Relaxed structures from a DFT study of these cases:
- a 2-atom Sn cluster on bare TiN(100)
- a single Sn adatom on bare TiN(100)
- a 3-atom Sn cluster on bare TiN(100)
- a 4-atom Sn cluster on bare TiN(100)
- a 5-atom Sn cluster on bare TiN(100)
- a 6-atom Sn cluster on bare TiN(100)

They can include metastable forms and reference structures, such as a clean host or a free molecule. Learned potentials proposed many of the starting structures, and made any amorphous part.

A slab (N52SnTi52), relaxed in r2SCAN+rVV10 with the first 52 atoms held:
105
Lattice="10.77 0 0 0 10.77 0 0 0 24.9" pbc="T T F"
N 0 0 2
Ti 2.071 0.414 2
N 4.142 0.828 2
Ti 6.214 1.243 2
N 8.285 1.657 2
Ti 10.356 2.071 2
N 1.657 2.485 2
Ti 3.728 2.9 2
N 5.799 3.314 2
Ti 7.87 3.728 2
N 9.942 4.142 2
Ti 1.243 4.556 2
N 3.314 4.971 2
Ti 5.385 5.385 2
N 7.456 5.799 2
Ti 9.527 6.214 2
N 0.828 6.628 2
Ti 2.9 7.042 2
N 4.971 7.456 2
Ti 7.042 7.87 2
N 9.113 8.285 2
Ti 0.414 8.699 2
N 2.485 9.113 2
Ti 4.556 9.527 2
N 6.628 9.942 2
Ti 8.699 10.356 2
Ti 0 0 4.112
N 2.071 0.414 4.112
Ti 4.142 0.828 4.112
N 6.214 1.243 4.112
Ti 8.285 1.657 4.112
N 10.356 2.071 4.112
Ti 1.657 2.485 4.112
N 3.728 2.9 4.112
Ti 5.799 3.314 4.112
N 7.87 3.728 4.112
Ti 9.942 4.142 4.112
N 1.243 4.556 4.112
Ti 3.314 4.971 4.112
N 5.385 5.385 4.112
Ti 7.456 5.799 4.112
N 9.527 6.214 4.112
Ti 0.828 6.628 4.112
N 2.9 7.042 4.112
Ti 4.971 7.456 4.112
N 7.042 7.87 4.112
Ti 9.113 8.285 4.112
N 0.414 8.699 4.112
Ti 2.485 9.113 4.112
N 4.556 9.527 4.112
Ti 6.628 9.942 4.112
N 8.699 10.356 4.112
N -0.001 0 6.24
Ti 2.071 0.413 6.224
N 4.143 0.829 6.24
Ti 6.219 1.251 6.23
Ti 10.348 2.076 6.23
N 1.656 2.484 6.239
Ti 3.729 2.9 6.216
Ti 1.242 4.556 6.216
N 3.315 4.972 6.239
Ti 5.393 5.38 6.23
Ti 9.522 6.206 6.23
N 0.828 6.627 6.24
Ti 2.9 7.043 6.224
N 4.971 7.456 6.24
Ti 7.042 7.87 6.216
N 9.114 8.284 6.239
Ti 0.415 8.698 6.224
N 2.485 9.113 6.238
Ti 4.556 9.528 6.224
N 6.627 9.942 6.238
Ti 8.699 10.357 6.217
N 8.285 1.658 6.27
N 5.8 3.314 6.27
Ti 7.87 3.728 6.259
N 9.941 4.142 6.27
N 7.456 5.799 6.27
Ti 0.007 0 8.237
Ti 4.142 0.822 8.237
Ti 1.664 2.48 8.235
Ti 3.307 4.976 8.235
Ti 0.829 6.634 8.237
Ti 4.964 7.457 8.237
Ti 9.118 8.291 8.235
Ti 2.485 9.113 8.236
Ti 6.622 9.935 8.235
Ti 8.291 1.606 8.312
Ti 5.748 3.307 8.312
N 7.87 3.728 8.271
Ti 9.992 4.149 8.312
Ti 7.449 5.85 8.312
N 2.071 0.411 8.389
N 6.2 1.221 8.354
N 10.377 2.058 8.355
N 3.729 2.898 8.398
N 1.242 4.558 8.398
N 5.364 5.398 8.355
N 9.54 6.235 8.355
N 2.9 7.045 8.389
N 7.04 7.87 8.398
N 0.417 8.698 8.389
N 4.553 9.528 8.389
N 8.701 10.356 8.398
Sn 7.87 3.728 10.452

A slab (N52SnTi52), relaxed in RPBE with the first 52 atoms held:
105
Lattice="10.77 0 0 0 10.77 0 0 0 24.9" pbc="T T F"
N 0 0 2
Ti 2.071 0.414 2
N 4.142 0.828 2
Ti 6.214 1.243 2
N 8.285 1.657 2
Ti 10.356 2.071 2
N 1.657 2.485 2
Ti 3.728 2.9 2
N 5.799 3.314 2
Ti 7.87 3.728 2
N 9.942 4.142 2
Ti 1.243 4.556 2
N 3.314 4.971 2
Ti 5.385 5.385 2
N 7.456 5.799 2
Ti 9.527 6.214 2
N 0.828 6.628 2
Ti 2.9 7.042 2
N 4.971 7.456 2
Ti 7.042 7.87 2
N 9.113 8.285 2
Ti 0.414 8.699 2
N 2.485 9.113 2
Ti 4.556 9.527 2
N 6.628 9.942 2
Ti 8.699 10.356 2
Ti 0 0 4.112
N 2.071 0.414 4.112
Ti 4.142 0.828 4.112
N 6.214 1.243 4.112
Ti 8.285 1.657 4.112
N 10.356 2.071 4.112
Ti 1.657 2.485 4.112
N 3.728 2.9 4.112
Ti 5.799 3.314 4.112
N 7.87 3.728 4.112
Ti 9.942 4.142 4.112
N 1.243 4.556 4.112
Ti 3.314 4.971 4.112
N 5.385 5.385 4.112
Ti 7.456 5.799 4.112
N 9.527 6.214 4.112
Ti 0.828 6.628 4.112
N 2.9 7.042 4.112
Ti 4.971 7.456 4.112
N 7.042 7.87 4.112
Ti 9.113 8.285 4.112
N 0.414 8.699 4.112
Ti 2.485 9.113 4.112
N 4.556 9.527 4.112
Ti 6.628 9.942 4.112
N 8.699 10.356 4.112
N 0 0 6.278
Ti 2.071 0.413 6.27
N 4.142 0.829 6.278
Ti 6.217 1.249 6.277
N 8.284 1.658 6.311
Ti 10.35 2.075 6.277
N 1.656 2.484 6.276
Ti 3.729 2.899 6.262
N 5.801 3.314 6.311
Ti 7.87 3.728 6.312
N 9.94 4.142 6.311
Ti 1.242 4.557 6.262
N 3.314 4.972 6.275
Ti 5.391 5.382 6.277
N 7.456 5.798 6.311
Ti 9.524 6.208 6.277
N 0.829 6.628 6.278
Ti 2.899 7.043 6.27
N 4.971 7.456 6.278
Ti 7.042 7.87 6.262
N 9.114 8.284 6.276
Ti 0.416 8.699 6.27
N 2.485 9.113 6.277
Ti 4.555 9.527 6.27
N 6.626 9.942 6.275
Ti 8.699 10.356 6.262
Ti 4.141 0.821 8.304
Ti 1.664 2.48 8.302
Ti 3.307 4.977 8.302
Ti 0.83 6.635 8.304
Ti 4.964 7.458 8.304
Ti 9.119 8.292 8.302
Ti 2.485 9.113 8.304
Ti 6.622 9.935 8.301
Ti 0.007 10.768 8.304
N 6.201 1.223 8.445
Ti 8.292 1.605 8.379
N 10.376 2.059 8.445
Ti 5.747 3.307 8.379
N 7.87 3.728 8.366
Ti 9.994 4.149 8.379
N 5.365 5.397 8.445
Ti 7.449 5.851 8.379
N 9.54 6.233 8.445
N 2.07 0.411 8.479
N 3.728 2.898 8.489
N 1.243 4.558 8.489
N 2.901 7.045 8.479
N 7.04 7.871 8.489
N 0.417 8.698 8.479
N 4.553 9.528 8.479
N 8.7 10.355 8.489
Sn 7.87 3.728 10.595

A slab (N52SnTi52), relaxed in PBEsol with the first 52 atoms held:
105
Lattice="10.77 0 0 0 10.77 0 0 0 24.9" pbc="T T F"
N 0 0 2
Ti 2.071 0.414 2
N 4.142 0.828 2
Ti 6.214 1.243 2
N 8.285 1.657 2
Ti 10.356 2.071 2
N 1.657 2.485 2
Ti 3.728 2.9 2
N 5.799 3.314 2
Ti 7.87 3.728 2
N 9.942 4.142 2
Ti 1.243 4.556 2
N 3.314 4.971 2
Ti 5.385 5.385 2
N 7.456 5.799 2
Ti 9.527 6.214 2
N 0.828 6.628 2
Ti 2.9 7.042 2
N 4.971 7.456 2
Ti 7.042 7.87 2
N 9.113 8.285 2
Ti 0.414 8.699 2
N 2.485 9.113 2
Ti 4.556 9.527 2
N 6.628 9.942 2
Ti 8.699 10.356 2
Ti 0 0 4.112
N 2.071 0.414 4.112
Ti 4.142 0.828 4.112
N 6.214 1.243 4.112
Ti 8.285 1.657 4.112
N 10.356 2.071 4.112
Ti 1.657 2.485 4.112
N 3.728 2.9 4.112
Ti 5.799 3.314 4.112
N 7.87 3.728 4.112
Ti 9.942 4.142 4.112
N 1.243 4.556 4.112
Ti 3.314 4.971 4.112
N 5.385 5.385 4.112
Ti 7.456 5.799 4.112
N 9.527 6.214 4.112
Ti 0.828 6.628 4.112
N 2.9 7.042 4.112
Ti 4.971 7.456 4.112
N 7.042 7.87 4.112
Ti 9.113 8.285 4.112
N 0.414 8.699 4.112
Ti 2.485 9.113 4.112
N 4.556 9.527 4.112
Ti 6.628 9.942 4.112
N 8.699 10.356 4.112
N 0 0 6.22
Ti 2.071 0.413 6.203
N 4.143 0.829 6.22
Ti 6.218 1.25 6.21
N 8.284 1.657 6.246
Ti 10.348 2.075 6.21
N 1.656 2.484 6.218
Ti 3.729 2.9 6.196
N 5.799 3.314 6.246
Ti 7.87 3.728 6.242
N 9.942 4.142 6.246
Ti 1.242 4.556 6.196
N 3.315 4.972 6.218
Ti 5.393 5.381 6.211
N 7.456 5.799 6.246
Ti 9.523 6.206 6.21
N 0.828 6.627 6.22
Ti 2.9 7.043 6.203
N 4.971 7.456 6.22
Ti 7.042 7.87 6.197
N 9.115 8.283 6.218
Ti 0.415 8.699 6.203
N 2.485 9.113 6.218
Ti 4.555 9.527 6.203
N 6.626 9.943 6.218
Ti 8.698 10.356 6.197
Ti 0.007 0 8.2
Ti 4.142 0.821 8.2
Ti 1.663 2.48 8.198
N 7.87 3.728 8.247
Ti 3.308 4.977 8.198
Ti 0.829 6.635 8.2
Ti 4.964 7.457 8.2
Ti 9.119 8.291 8.198
Ti 2.485 9.113 8.199
Ti 6.622 9.935 8.198
N 6.2 1.222 8.333
Ti 8.292 1.603 8.26
N 10.377 2.058 8.333
Ti 5.746 3.306 8.26
Ti 9.995 4.15 8.26
N 5.364 5.398 8.333
Ti 7.448 5.853 8.26
N 9.54 6.235 8.333
N 2.071 0.411 8.356
N 3.727 2.897 8.365
N 1.244 4.559 8.365
N 2.9 7.046 8.356
N 7.04 7.871 8.365
N 0.418 8.699 8.356
N 4.553 9.528 8.356
N 8.701 10.355 8.365
Sn 7.87 3.727 10.411

A slab (N52Sn2Ti52), relaxed in r2SCAN+rVV10 with the first 52 atoms held:
106
Lattice="10.77 0 0 0 10.77 0 0 0 24.9" pbc="T T F"
N 0 0 2
Ti 2.071 0.414 2
N 4.142 0.828 2
Ti 6.214 1.243 2
N 8.285 1.657 2
Ti 10.356 2.071 2
N 1.657 2.485 2
Ti 3.728 2.9 2
N 5.799 3.314 2
Ti 7.87 3.728 2
N 9.942 4.142 2
Ti 1.243 4.556 2
N 3.314 4.971 2
Ti 5.385 5.385 2
N 7.456 5.799 2
Ti 9.527 6.214 2
N 0.828 6.628 2
Ti 2.9 7.042 2
N 4.971 7.456 2
Ti 7.042 7.87 2
N 9.113 8.285 2
Ti 0.414 8.699 2
N 2.485 9.113 2
Ti 4.556 9.527 2
N 6.628 9.942 2
Ti 8.699 10.356 2
Ti 0 0 4.112
N 2.071 0.414 4.112
Ti 4.142 0.828 4.112
N 6.214 1.243 4.112
Ti 8.285 1.657 4.112
N 10.356 2.071 4.112
Ti 1.657 2.485 4.112
N 3.728 2.9 4.112
Ti 5.799 3.314 4.112
N 7.87 3.728 4.112
Ti 9.942 4.142 4.112
N 1.243 4.556 4.112
Ti 3.314 4.971 4.112
N 5.385 5.385 4.112
Ti 7.456 5.799 4.112
N 9.527 6.214 4.112
Ti 0.828 6.628 4.112
N 2.9 7.042 4.112
Ti 4.971 7.456 4.112
N 7.042 7.87 4.112
Ti 9.113 8.285 4.112
N 0.414 8.699 4.112
Ti 2.485 9.113 4.112
N 4.556 9.527 4.112
Ti 6.628 9.942 4.112
N 8.699 10.356 4.112
Ti 6.214 1.243 6.226
Ti 3.724 2.894 6.221
N 5.801 3.314 6.238
Ti 7.883 3.721 6.231
Ti 1.241 4.551 6.223
N 3.317 4.973 6.236
Ti 5.391 5.386 6.215
N 7.457 5.797 6.236
Ti 9.525 6.203 6.219
N 0.828 6.628 6.236
Ti 2.901 7.051 6.219
N 4.97 7.458 6.236
Ti 7.036 7.869 6.215
N 9.11 8.282 6.236
Ti 0.416 8.705 6.224
Ti 4.545 9.534 6.231
N 6.626 9.941 6.237
Ti 8.702 10.361 6.221
N -0.001 0.002 6.266
Ti 2.066 0.416 6.262
N 4.14 0.831 6.254
N 8.287 1.655 6.255
Ti 10.361 2.07 6.262
N 1.658 2.484 6.266
N 9.946 4.139 6.255
N 2.481 9.116 6.255
Ti 5.795 3.329 8.234
Ti 3.323 4.995 8.23
Ti 7.45 5.795 8.234
Ti 0.829 6.628 8.232
Ti 4.977 7.459 8.234
Ti 9.103 8.26 8.23
Ti 6.632 9.926 8.234
N 2.064 0.419 8.327
Ti 4.207 0.84 8.274
Ti 8.22 1.646 8.275
N 10.363 2.066 8.327
Ti 1.712 2.559 8.319
Ti 9.935 4.199 8.275
Ti 2.492 9.056 8.275
Ti 10.714 10.696 8.319
N 6.213 1.243 8.411
N 3.747 2.929 8.368
N 7.865 3.734 8.374
N 1.259 4.582 8.369
N 5.391 5.391 8.384
N 9.522 6.212 8.397
N 2.905 7.044 8.397
N 7.035 7.864 8.384
N 0.398 8.673 8.369
N 4.562 9.521 8.374
N 8.681 10.326 8.368
Sn 2.064 0.418 10.54
Sn 10.357 2.07 10.54

A slab (N52Sn2Ti52), relaxed in r2SCAN+rVV10 with the first 52 atoms held:
106
Lattice="10.77 0 0 0 10.77 0 0 0 24.9" pbc="T T F"
N 0 0 2
Ti 2.071 0.414 2
N 4.142 0.828 2
Ti 6.214 1.243 2
N 8.285 1.657 2
Ti 10.356 2.071 2
N 1.657 2.485 2
Ti 3.728 2.9 2
N 5.799 3.314 2
Ti 7.87 3.728 2
N 9.942 4.142 2
Ti 1.243 4.556 2
N 3.314 4.971 2
Ti 5.385 5.385 2
N 7.456 5.799 2
Ti 9.527 6.214 2
N 0.828 6.628 2
Ti 2.9 7.042 2
N 4.971 7.456 2
Ti 7.042 7.87 2
N 9.113 8.285 2
Ti 0.414 8.699 2
N 2.485 9.113 2
Ti 4.556 9.527 2
N 6.628 9.942 2
Ti 8.699 10.356 2
Ti 0 0 4.112
N 2.071 0.414 4.112
Ti 4.142 0.828 4.112
N 6.214 1.243 4.112
Ti 8.285 1.657 4.112
N 10.356 2.071 4.112
Ti 1.657 2.485 4.112
N 3.728 2.9 4.112
Ti 5.799 3.314 4.112
N 7.87 3.728 4.112
Ti 9.942 4.142 4.112
N 1.243 4.556 4.112
Ti 3.314 4.971 4.112
N 5.385 5.385 4.112
Ti 7.456 5.799 4.112
N 9.527 6.214 4.112
Ti 0.828 6.628 4.112
N 2.9 7.042 4.112
Ti 4.971 7.456 4.112
N 7.042 7.87 4.112
Ti 9.113 8.285 4.112
N 0.414 8.699 4.112
Ti 2.485 9.113 4.112
N 4.556 9.527 4.112
Ti 6.628 9.942 4.112
N 8.699 10.356 4.112
Ti 2.07 0.405 6.218
N 4.142 0.828 6.235
Ti 6.215 1.252 6.22
N 8.284 1.659 6.236
Ti 10.35 2.07 6.214
N 1.654 2.483 6.236
Ti 3.73 2.906 6.223
Ti 7.857 3.735 6.23
N 9.939 4.142 6.237
Ti 1.248 4.561 6.221
Ti 9.528 6.214 6.226
Ti 7.039 7.866 6.222
N 9.115 8.285 6.237
Ti 0.425 8.692 6.23
Ti 4.556 9.521 6.222
N 6.631 9.944 6.236
Ti 8.705 10.357 6.214
N 0.001 10.768 6.236
N 5.794 3.317 6.255
N 3.314 4.972 6.267
Ti 5.378 5.387 6.261
N 7.453 5.802 6.255
N 0.831 6.625 6.254
Ti 2.904 7.04 6.258
N 4.971 7.455 6.266
N 2.49 9.11 6.254
Ti 4.141 0.825 8.231
Ti 8.293 1.661 8.233
Ti 1.647 2.462 8.23
Ti 9.946 4.128 8.233
Ti 9.112 8.3 8.234
Ti 6.64 9.967 8.229
Ti 10.765 10.767 8.233
Ti 5.807 3.255 8.275
Ti 3.259 4.896 8.319
N 5.376 5.39 8.323
Ti 7.521 5.811 8.273
Ti 0.766 6.615 8.273
N 2.908 7.036 8.324
Ti 5.022 7.534 8.317
Ti 2.473 9.168 8.274
N 2.066 0.412 8.396
N 6.219 1.245 8.397
N 10.35 2.065 8.383
N 3.712 2.875 8.368
N 7.875 3.722 8.373
N 1.225 4.527 8.368
N 9.527 6.213 8.41
N 7.06 7.9 8.366
N 0.41 8.705 8.373
N 4.573 9.553 8.367
N 8.705 10.362 8.383
Sn 5.383 5.389 10.537
Sn 2.904 7.035 10.537

A slab (N52Sn2Ti52), relaxed in RPBE with the first 52 atoms held:
106
Lattice="10.77 0 0 0 10.77 0 0 0 24.9" pbc="T T F"
N 0 0 2
Ti 2.071 0.414 2
N 4.142 0.828 2
Ti 6.214 1.243 2
N 8.285 1.657 2
Ti 10.356 2.071 2
N 1.657 2.485 2
Ti 3.728 2.9 2
N 5.799 3.314 2
Ti 7.87 3.728 2
N 9.942 4.142 2
Ti 1.243 4.556 2
N 3.314 4.971 2
Ti 5.385 5.385 2
N 7.456 5.799 2
Ti 9.527 6.214 2
N 0.828 6.628 2
Ti 2.9 7.042 2
N 4.971 7.456 2
Ti 7.042 7.87 2
N 9.113 8.285 2
Ti 0.414 8.699 2
N 2.485 9.113 2
Ti 4.556 9.527 2
N 6.628 9.942 2
Ti 8.699 10.356 2
Ti 0 0 4.112
N 2.071 0.414 4.112
Ti 4.142 0.828 4.112
N 6.214 1.243 4.112
Ti 8.285 1.657 4.112
N 10.356 2.071 4.112
Ti 1.657 2.485 4.112
N 3.728 2.9 4.112
Ti 5.799 3.314 4.112
N 7.87 3.728 4.112
Ti 9.942 4.142 4.112
N 1.243 4.556 4.112
Ti 3.314 4.971 4.112
N 5.385 5.385 4.112
Ti 7.456 5.799 4.112
N 9.527 6.214 4.112
Ti 0.828 6.628 4.112
N 2.9 7.042 4.112
Ti 4.971 7.456 4.112
N 7.042 7.87 4.112
Ti 9.113 8.285 4.112
N 0.414 8.699 4.112
Ti 2.485 9.113 4.112
N 4.556 9.527 4.112
Ti 6.628 9.942 4.112
N 8.699 10.356 4.112
N 0 0.003 6.311
Ti 2.067 0.416 6.312
N 4.139 0.83 6.295
Ti 6.213 1.243 6.27
N 8.288 1.655 6.295
Ti 10.361 2.069 6.312
N 1.657 2.482 6.311
Ti 3.724 2.896 6.268
N 5.8 3.315 6.274
Ti 7.88 3.723 6.277
N 9.946 4.139 6.296
Ti 1.242 4.551 6.271
N 3.316 4.973 6.274
Ti 5.39 5.387 6.259
N 7.457 5.797 6.274
Ti 9.525 6.205 6.263
N 0.828 6.628 6.273
Ti 2.902 7.05 6.263
N 4.97 7.458 6.274
Ti 7.037 7.869 6.259
N 9.111 8.282 6.274
Ti 0.415 8.705 6.271
N 2.481 9.116 6.296
Ti 4.547 9.532 6.277
N 6.627 9.941 6.274
Ti 8.703 10.36 6.268
Ti 4.203 0.837 8.339
Ti 8.223 1.649 8.339
Ti 5.795 3.329 8.3
Ti 9.934 4.196 8.341
Ti 3.323 4.993 8.297
Ti 7.45 5.796 8.3
Ti 0.828 6.628 8.297
Ti 4.977 7.459 8.3
Ti 9.104 8.262 8.297
Ti 2.493 9.059 8.341
Ti 6.631 9.927 8.3
N 2.066 0.418 8.428
N 10.361 2.067 8.428
Ti 1.708 2.552 8.392
Ti 10.719 10.703 8.392
N 6.213 1.243 8.5
N 3.746 2.926 8.46
N 7.865 3.735 8.463
N 1.256 4.581 8.461
N 5.391 5.39 8.472
N 9.522 6.213 8.486
N 2.905 7.042 8.486
N 7.036 7.865 8.472
N 0.401 8.674 8.461
N 4.562 9.521 8.463
N 8.681 10.33 8.46
Sn 2.071 0.412 10.71
Sn 10.355 2.073 10.71

A slab (N52Sn2Ti52), relaxed in PBEsol with the first 52 atoms held:
106
Lattice="10.77 0 0 0 10.77 0 0 0 24.9" pbc="T T F"
N 0 0 2
Ti 2.071 0.414 2
N 4.142 0.828 2
Ti 6.214 1.243 2
N 8.285 1.657 2
Ti 10.356 2.071 2
N 1.657 2.485 2
Ti 3.728 2.9 2
N 5.799 3.314 2
Ti 7.87 3.728 2
N 9.942 4.142 2
Ti 1.243 4.556 2
N 3.314 4.971 2
Ti 5.385 5.385 2
N 7.456 5.799 2
Ti 9.527 6.214 2
N 0.828 6.628 2
Ti 2.9 7.042 2
N 4.971 7.456 2
Ti 7.042 7.87 2
N 9.113 8.285 2
Ti 0.414 8.699 2
N 2.485 9.113 2
Ti 4.556 9.527 2
N 6.628 9.942 2
Ti 8.699 10.356 2
Ti 0 0 4.112
N 2.071 0.414 4.112
Ti 4.142 0.828 4.112
N 6.214 1.243 4.112
Ti 8.285 1.657 4.112
N 10.356 2.071 4.112
Ti 1.657 2.485 4.112
N 3.728 2.9 4.112
Ti 5.799 3.314 4.112
N 7.87 3.728 4.112
Ti 9.942 4.142 4.112
N 1.243 4.556 4.112
Ti 3.314 4.971 4.112
N 5.385 5.385 4.112
Ti 7.456 5.799 4.112
N 9.527 6.214 4.112
Ti 0.828 6.628 4.112
N 2.9 7.042 4.112
Ti 4.971 7.456 4.112
N 7.042 7.87 4.112
Ti 9.113 8.285 4.112
N 0.414 8.699 4.112
Ti 2.485 9.113 4.112
N 4.556 9.527 4.112
Ti 6.628 9.942 4.112
N 8.699 10.356 4.112
N 10.769 0.002 6.242
Ti 2.066 0.415 6.24
N 4.141 0.83 6.233
Ti 6.213 1.243 6.204
N 8.286 1.655 6.233
Ti 10.36 2.07 6.24
N 1.658 2.484 6.242
Ti 3.726 2.895 6.201
N 5.801 3.315 6.218
Ti 7.882 3.722 6.21
N 9.946 4.141 6.234
Ti 1.241 4.552 6.204
N 3.317 4.973 6.216
Ti 5.391 5.387 6.195
N 7.457 5.797 6.217
Ti 9.526 6.205 6.198
N 0.828 6.628 6.216
Ti 2.901 7.051 6.198
N 4.97 7.458 6.217
Ti 7.036 7.869 6.194
N 9.11 8.282 6.216
Ti 0.416 8.704 6.204
N 2.481 9.115 6.234
Ti 4.545 9.533 6.21
N 6.625 9.941 6.217
Ti 8.701 10.361 6.201
Ti 4.207 0.839 8.233
Ti 8.219 1.647 8.233
Ti 5.795 3.329 8.198
Ti 9.934 4.2 8.234
Ti 3.323 4.994 8.194
Ti 7.45 5.796 8.197
Ti 0.828 6.628 8.195
Ti 4.977 7.459 8.197
Ti 9.104 8.261 8.194
Ti 2.493 9.056 8.234
Ti 6.632 9.926 8.198
N 2.061 0.421 8.294
N 10.365 2.064 8.294
Ti 1.713 2.561 8.268
N 3.748 2.928 8.343
N 7.865 3.735 8.346
N 1.258 4.583 8.344
N 0.399 8.673 8.344
N 4.561 9.521 8.346
N 8.679 10.327 8.343
Ti 10.713 10.694 8.268
N 6.213 1.243 8.377
N 5.392 5.391 8.352
N 9.521 6.213 8.364
N 2.905 7.043 8.364
N 7.035 7.864 8.352
Sn 2.063 0.418 10.493
Sn 10.365 2.067 10.493

A slab (N52Sn3Ti52), relaxed in r2SCAN+rVV10 with the first 52 atoms held:
107
Lattice="10.77 0 0 0 10.77 0 0 0 24.9" pbc="T T F"
N 0 0 2
Ti 2.071 0.414 2
N 4.142 0.828 2
Ti 6.214 1.243 2
N 8.285 1.657 2
Ti 10.356 2.071 2
N 1.657 2.485 2
Ti 3.728 2.9 2
N 5.799 3.314 2
Ti 7.87 3.728 2
N 9.942 4.142 2
Ti 1.243 4.556 2
N 3.314 4.971 2
Ti 5.385 5.385 2
N 7.456 5.799 2
Ti 9.527 6.214 2
N 0.828 6.628 2
Ti 2.9 7.042 2
N 4.971 7.456 2
Ti 7.042 7.87 2
N 9.113 8.285 2
Ti 0.414 8.699 2
N 2.485 9.113 2
Ti 4.556 9.527 2
N 6.628 9.942 2
Ti 8.699 10.356 2
Ti 0 0 4.112
N 2.071 0.414 4.112
Ti 4.142 0.828 4.112
N 6.214 1.243 4.112
Ti 8.285 1.657 4.112
N 10.356 2.071 4.112
Ti 1.657 2.485 4.112
N 3.728 2.9 4.112
Ti 5.799 3.314 4.112
N 7.87 3.728 4.112
Ti 9.942 4.142 4.112
N 1.243 4.556 4.112
Ti 3.314 4.971 4.112
N 5.385 5.385 4.112
Ti 7.456 5.799 4.112
N 9.527 6.214 4.112
Ti 0.828 6.628 4.112
N 2.9 7.042 4.112
Ti 4.971 7.456 4.112
N 7.042 7.87 4.112
Ti 9.113 8.285 4.112
N 0.414 8.699 4.112
Ti 2.485 9.113 4.112
N 4.556 9.527 4.112
Ti 6.628 9.942 4.112
N 8.699 10.356 4.112
Ti 2.074 0.412 6.213
Ti 6.21 1.249 6.244
Ti 10.352 2.078 6.222
N 1.654 2.486 6.236
Ti 3.727 2.901 6.214
N 9.938 4.141 6.249
Ti 1.235 4.558 6.228
Ti 5.384 5.38 6.245
Ti 9.527 6.205 6.218
N 0.831 6.627 6.236
Ti 2.909 7.041 6.224
Ti 7.04 7.869 6.22
N 9.117 8.285 6.234
Ti 0.421 8.694 6.209
N 2.489 9.113 6.237
Ti 4.562 9.531 6.223
Ti 8.699 10.363 6.218
N 0.003 10.768 6.232
N 4.143 0.83 6.254
N 8.282 1.657 6.261
N 5.796 3.315 6.274
Ti 7.868 3.725 6.253
N 3.313 4.971 6.257
N 7.455 5.798 6.26
N 4.974 7.455 6.253
N 6.631 9.945 6.251
Ti 1.649 2.477 8.234
Ti 0.824 6.64 8.235
Ti 9.13 8.303 8.228
Ti 2.486 9.106 8.235
Ti 0.025 10.762 8.228
Ti 4.083 0.814 8.279
N 6.22 1.242 8.313
Ti 8.354 1.591 8.291
N 3.694 2.891 8.332
Ti 9.998 4.152 8.267
Ti 3.243 4.959 8.283
N 5.387 5.391 8.312
Ti 7.498 5.886 8.287
Ti 4.962 7.51 8.277
Ti 6.65 9.891 8.272
N 2.068 0.408 8.394
N 10.362 2.059 8.383
Ti 5.712 3.299 8.356
N 7.866 3.728 8.366
N 1.239 4.558 8.413
N 9.536 6.228 8.38
N 2.887 7.053 8.365
N 7.059 7.892 8.375
N 0.424 8.698 8.38
N 4.548 9.518 8.377
N 8.73 10.343 8.363
Sn 6.184 1.173 10.535
Sn 5.324 5.438 10.532
Sn 7.859 3.73 10.617

A slab (N52Sn3Ti52), relaxed in r2SCAN+rVV10 with the first 52 atoms held:
107
Lattice="10.77 0 0 0 10.77 0 0 0 24.9" pbc="T T F"
N 0 0 2
Ti 2.071 0.414 2
N 4.142 0.828 2
Ti 6.214 1.243 2
N 8.285 1.657 2
Ti 10.356 2.071 2
N 1.657 2.485 2
Ti 3.728 2.9 2
N 5.799 3.314 2
Ti 7.87 3.728 2
N 9.942 4.142 2
Ti 1.243 4.556 2
N 3.314 4.971 2
Ti 5.385 5.385 2
N 7.456 5.799 2
Ti 9.527 6.214 2
N 0.828 6.628 2
Ti 2.9 7.042 2
N 4.971 7.456 2
Ti 7.042 7.87 2
N 9.113 8.285 2
Ti 0.414 8.699 2
N 2.485 9.113 2
Ti 4.556 9.527 2
N 6.628 9.942 2
Ti 8.699 10.356 2
Ti 0 0 4.112
N 2.071 0.414 4.112
Ti 4.142 0.828 4.112
N 6.214 1.243 4.112
Ti 8.285 1.657 4.112
N 10.356 2.071 4.112
Ti 1.657 2.485 4.112
N 3.728 2.9 4.112
Ti 5.799 3.314 4.112
N 7.87 3.728 4.112
Ti 9.942 4.142 4.112
N 1.243 4.556 4.112
Ti 3.314 4.971 4.112
N 5.385 5.385 4.112
Ti 7.456 5.799 4.112
N 9.527 6.214 4.112
Ti 0.828 6.628 4.112
N 2.9 7.042 4.112
Ti 4.971 7.456 4.112
N 7.042 7.87 4.112
Ti 9.113 8.285 4.112
N 0.414 8.699 4.112
Ti 2.485 9.113 4.112
N 4.556 9.527 4.112
Ti 6.628 9.942 4.112
N 8.699 10.356 4.112
Ti 2.052 0.409 6.222
N 4.14 0.828 6.24
Ti 6.225 1.235 6.221
Ti 10.354 2.054 6.241
Ti 3.719 2.899 6.223
N 5.797 3.316 6.238
Ti 7.882 3.724 6.223
Ti 1.231 4.545 6.231
N 3.31 4.971 6.238
Ti 5.383 5.394 6.218
N 7.455 5.803 6.24
Ti 9.528 6.209 6.237
N 0.827 6.629 6.242
Ti 2.896 7.046 6.225
N 4.97 7.46 6.242
Ti 7.044 7.886 6.234
Ti 0.407 8.716 6.221
N 2.485 9.114 6.246
Ti 4.562 9.529 6.235
Ti 8.712 10.365 6.241
N 8.286 1.657 6.262
N 1.653 2.482 6.251
N 9.941 4.138 6.254
N 9.112 8.285 6.252
N 6.632 9.946 6.255
N 0.001 10.767 6.26
Ti 4.149 0.83 8.234
Ti 5.777 3.322 8.23
Ti 3.307 4.978 8.234
Ti 7.447 5.796 8.236
Ti 0.835 6.625 8.239
Ti 4.969 7.459 8.242
N 2.096 0.422 8.324
Ti 8.226 1.702 8.312
N 10.359 2.059 8.325
Ti 1.697 2.484 8.266
Ti 9.935 4.181 8.297
Ti 9.123 8.239 8.268
N 0.42 8.672 8.324
Ti 2.486 9.12 8.259
Ti 6.595 9.939 8.296
N 8.711 10.355 8.326
N 6.194 1.26 8.358
N 3.727 2.906 8.394
N 7.844 3.741 8.359
N 1.251 4.563 8.37
N 5.378 5.391 8.383
N 9.525 6.212 8.411
N 2.898 7.039 8.387
N 7.033 7.863 8.372
N 4.554 9.53 8.402
Ti 0.022 10.748 8.419
Sn 10.207 2.225 10.678
Sn 8.502 10.445 10.681
Sn 0.55 10.404 11.324
